Relaxed crystal structures

HfRhPt (P4/nmm), relaxed in r2SCAN:
{"group": "P4/nmm", "origin": 2, "cell": {"a": 3.301, "c": 9.217}, "sites": [["Hf", "2c", 0.25, 0.25, 0.2536], ["Pt", "2c", 0.25, 0.25, 0.9057], ["Rh", "2c", 0.25, 0.25, 0.5928]]}
